Relaxed crystal structures

In5As4P (I-4), relaxed in r2SCAN+rVV10:
{"group": "I-4", "cell": {"a": 9.551, "c": 6.042}, "sites": [["In", "2a", 0, 0, 0], ["In", "8g", 0.0979, 0.3038, 0.4931], ["As", "8g", 0.1001, 0.7983, 0.7498], ["P", "2c", 0, 0.5, 0.25]]}

In5As4P (I4/m), relaxed in r2SCAN+rVV10:
{"group": "I4/m", "cell": {"a": 8.884, "c": 5.624}, "sites": [["P", "2a", 0, 0, 0], ["As", "8h", 0.3001, 0.0986, 0.5], ["In", "2b", 0, 0, 0.5], ["In", "8h", 0.2926, 0.0981, 0]]}

In5As4P (P21), relaxed in r2SCAN+rVV10:
{"group": "P2_1", "cell": {"a": 7.38, "b": 7.008, "c": 11.278, "beta": 109.13}, "sites": [["P", "2a", 0.2677, 0.375, 0.2001], ["As", "2a", 0.4672, 0.3746, 0.599], ["As", "2a", 0.6673, 0.3749, -0.0004], ["As", "2a", 0.8664, 0.3741, 0.3982], ["As", "2a", 0.065, 0.3744, 0.8027], ["In", "2a", 0.2689, 0.0094, 0.2008], ["In", "2a", 0.4714, 0.9983, 0.6049], ["In", "2a", 0.6665, 0.9983, -0.005], ["In", "2a", 0.8676, 0.9981, 0.3988], ["In", "2a", 0.0584, 0.9979, 0.8008]]}

In5As4P (R3m), relaxed in r2SCAN+rVV10:
{"group": "R3m", "cell": {"a": 4.272, "c": 52.347}, "sites": [["In", "3a", 0, 0, 0], ["P", "3a", 0, 0, 0.0488], ["In", "3a", 0, 0, 0.3972], ["As", "3a", 0, 0, 0.4475], ["In", "3a", 0, 0, 0.798], ["As", "3a", 0, 0, 0.8482], ["In", "3a", 0, 0, 0.1986], ["As", "3a", 0, 0, 0.2489], ["In", "3a", 0, 0, 0.5993], ["As", "3a", 0, 0, 0.6495]]}

In5As4P (P-4m2), relaxed in r2SCAN+rVV10:
{"group": "P-4m2", "cell": {"a": 4.274, "c": 120.734}, "sites": [["In", "1a", 0, 0, 0], ["P", "2g", 0, 0.5, 0.0118], ["In", "2f", 0.5, 0.5, 0.0236], ["P", "2g", 0.5, 0, 0.0354], ["In", "2e", 0, 0, 0.0472], ["P", "2g", 0, 0.5, 0.059], ["In", "2f", 0.5, 0.5, 0.0708], ["P", "2g", 0.5, 0, 0.0826], ["In", "2e", 0, 0, 0.0944], ["As", "2g", 0, 0.5, 0.1071], ["In", "2f", 0.5, 0.5, 0.1197], ["As", "2g", 0.5, 0, 0.1324], ["In", "2e", 0, 0, 0.1451], ["As", "2g", 0, 0.5, 0.1578], ["In", "2f", 0.5, 0.5, 0.1704], ["As", "2g", 0.5, 0, 0.1831], ["In", "2e", 0, 0, 0.1958], ["As", "2g", 0, 0.5, 0.2085], ["In", "2f", 0.5, 0.5, 0.2211], ["As", "2g", 0.5, 0, 0.2338], ["In", "2e", 0, 0, 0.2465], ["As", "2g", 0, 0.5, 0.2592], ["In", "2f", 0.5, 0.5, 0.2718], ["As", "2g", 0.5, 0, 0.2845], ["In", "2e", 0, 0, 0.2972], ["As", "2g", 0, 0.5, 0.3099], ["In", "2f", 0.5, 0.5, 0.3225], ["As", "2g", 0.5, 0, 0.3352], ["In", "2e", 0, 0, 0.3479], ["As", "2g", 0, 0.5, 0.3606], ["In", "2f", 0.5, 0.5, 0.3732], ["As", "2g", 0.5, 0, 0.3859], ["In", "2e", 0, 0, 0.3986], ["As", "2g", 0, 0.5, 0.4113], ["In", "2f", 0.5, 0.5, 0.4239], ["As", "2g", 0.5, 0, 0.4366], ["In", "2e", 0, 0, 0.4493], ["As", "2g", 0, 0.5, 0.462], ["In", "2f", 0.5, 0.5, 0.4746], ["As", "2g", 0.5, 0, 0.4873], ["In", "1d", 0, 0, 0.5]]}

In5As4P (C2), relaxed in r2SCAN+rVV10:
{"group": "C2", "cell": {"a": 13.51, "b": 6.041, "c": 13.509, "beta": 89.98}, "sites": [["As", "2a", 0, 0, 0], ["As", "4c", 0.3001, 0.0003, 0.0996], ["P", "4c", 0.5997, 0.0005, 0.1997], ["As", "4c", 0.9004, -0.0004, 0.2988], ["As", "4c", 0.2, -0.0002, 0.3978], ["As", "2b", 0, 0.5005, 0.5], ["In", "4c", 0.6494, 0.2452, 0.053], ["In", "4c", 0.9528, 0.2557, 0.1508], ["In", "4c", 0.2472, 0.2571, 0.2476], ["In", "4c", 0.5506, 0.2446, 0.3468], ["In", "4c", 0.8503, 0.2478, 0.4502]]}
